Relaxed crystal structures

PH4Cl (P4/nmm), relaxed in r2SCAN+D4:
{"group": "P4/nmm", "origin": 2, "cell": {"a": 5.738, "c": 4.172}, "sites": [["P", "2a", 0.75, 0.25, 0], ["H", "8i", 0.25, 0.5523, 0.1975], ["Cl", "2c", 0.25, 0.25, 0.6194]]}

PH4Cl (F-43m), relaxed in r2SCAN+D4:
{"group": "F-43m", "cell": {"a": 7.118}, "sites": [["P", "4a", 0, 0, 0], ["Cl", "4c", 0.25, 0.25, 0.25], ["H", "16e", 0.8876, 0.8876, 0.8876]]}

PH4Cl (F-43m), relaxed in vdW-DF2:
{"group": "F-43m", "cell": {"a": 7.355}, "sites": [["P", "4a", 0, 0, 0], ["Cl", "4c", 0.25, 0.25, 0.25], ["H", "16e", 0.8911, 0.8911, 0.8911]]}

PHCl2 (P-1), relaxed in r2SCAN+D4:
{"group": "P-1", "cell": {"a": 5.074, "b": 6.311, "c": 8.742, "alpha": 116.05, "beta": 134.58, "gamma": 65.45}, "sites": [["P", "2i", 0.0779, -0.093, 0.1423], ["Cl", "2i", -0.1488, 0.2199, 0.2584], ["Cl", "2i", 0.1544, 0.6714, 0.2839], ["H", "2i", 0.4536, 0.9493, 0.305]]}

PCl3 (P-1), relaxed in r2SCAN+D4:
{"group": "P-1", "cell": {"a": 5.82, "b": 6.068, "c": 10.425, "alpha": 124.44, "beta": 131.07, "gamma": 61.78}, "sites": [["P", "2i", 0.006, -0.1945, 0.1479], ["Cl", "2i", -0.1297, 0.2047, 0.2792], ["Cl", "2i", 0.2315, 0.6616, 0.3479], ["Cl", "2i", 0.3733, -0.1649, 0.1733]]}

PBrCl2 (P-1), relaxed in r2SCAN+D4:
{"group": "P-1", "cell": {"a": 5.987, "b": 6.248, "c": 10.688, "alpha": 124.55, "beta": 133.14, "gamma": 62.61}, "sites": [["P", "2i", 0.012, 0.78, 0.1416], ["Br", "2i", 0.8589, 0.1959, 0.2755], ["Cl", "2i", 0.2339, 0.6453, 0.3427], ["Cl", "2i", 0.3774, 0.8278, 0.182]]}

PBr2Cl (P-1), relaxed in r2SCAN+D4:
{"group": "P-1", "cell": {"a": 6.323, "b": 6.296, "c": 10.689, "alpha": 125.04, "beta": 130.93, "gamma": 59.7}, "sites": [["P", "2i", -0.0264, 0.7987, 0.135], ["Cl", "2i", 0.7938, 0.1862, 0.2408], ["Br", "2i", 0.1561, 0.6474, 0.3391], ["Br", "2i", 0.3664, 0.8474, 0.2007]]}

PH4Cl (P63mc), relaxed in r2SCAN+D4:
{"group": "P6_3mc", "cell": {"a": 5.346, "c": 7.269}, "sites": [["P", "2b", "1/3", "2/3", 0], ["Cl", "2b", "1/3", "2/3", 0.4177], ["H", "2b", "1/3", "2/3", 0.8074], ["H", "6c", 0.1917, 0.8083, 0.0611]]}

(PBrCl2)(PBr2Cl) (P1), relaxed in r2SCAN+D4:
{"group": "P1", "cell": {"a": 6.099, "b": 6.253, "c": 10.933, "alpha": 125.24, "beta": 132.55, "gamma": 61.32}, "sites": [["P", "1a", 0.012, 0.78, 0.1416], ["Br", "1a", 0.8589, 0.2006, 0.2774], ["Cl", "1a", 0.2265, 0.6378, 0.3335], ["Cl", "1a", 0.3711, 0.82, 0.1788], ["P", "1a", 0.0081, 0.1956, 0.8612], ["Cl", "1a", 0.1607, 0.8071, 0.7456], ["Br", "1a", 0.778, 0.34, 0.649], ["Br", "1a", 0.6183, 0.1502, 0.8198]]}

PBr2Cl (P-1), relaxed in r2SCAN+D4:
{"group": "P-1", "cell": {"a": 5.956, "b": 6.47, "c": 10.947, "alpha": 126.39, "beta": 131.44, "gamma": 62.14}, "sites": [["P", "2i", 0.0029, 0.7855, 0.1375], ["Br", "2i", 0.8381, 0.2016, 0.2615], ["Br", "2i", 0.2376, 0.6738, 0.3586], ["Cl", "2i", 0.3586, 0.8188, 0.1619]]}

PBr2Cl (P-1), relaxed in r2SCAN+rVV10:
{"group": "P-1", "cell": {"a": 5.876, "b": 6.4, "c": 10.84, "alpha": 126.61, "beta": 131.56, "gamma": 62.29}, "sites": [["P", "2i", 0.0019, 0.7841, 0.1358], ["Br", "2i", 0.8376, 0.2058, 0.2629], ["Br", "2i", 0.2425, 0.6752, 0.3614], ["Cl", "2i", 0.3607, 0.8189, 0.1592]]}

PBr2Cl (Pnma), relaxed in r2SCAN+D4:
{"group": "Pnma", "cell": {"a": 8.177, "b": 9.824, "c": 6.284}, "sites": [["P", "4c", 0.0226, 0.25, 0.0642], ["Cl", "4c", 0.1853, 0.25, 0.8138], ["Br", "8d", 0.1174, 0.0748, 0.2556]]}

PBr2Cl (P212121), relaxed in r2SCAN+D4:
{"group": "P2_12_12_1", "cell": {"a": 9.918, "b": 11.714, "c": 4.301}, "sites": [["P", "4a", 0.3088, 0.2855, 0.5372], ["Cl", "4a", 0.3056, 0.1311, 0.7712], ["Br", "4a", 0.143, 0.3804, 0.7772], ["Br", "4a", 0.4889, 0.3682, 0.7559]]}
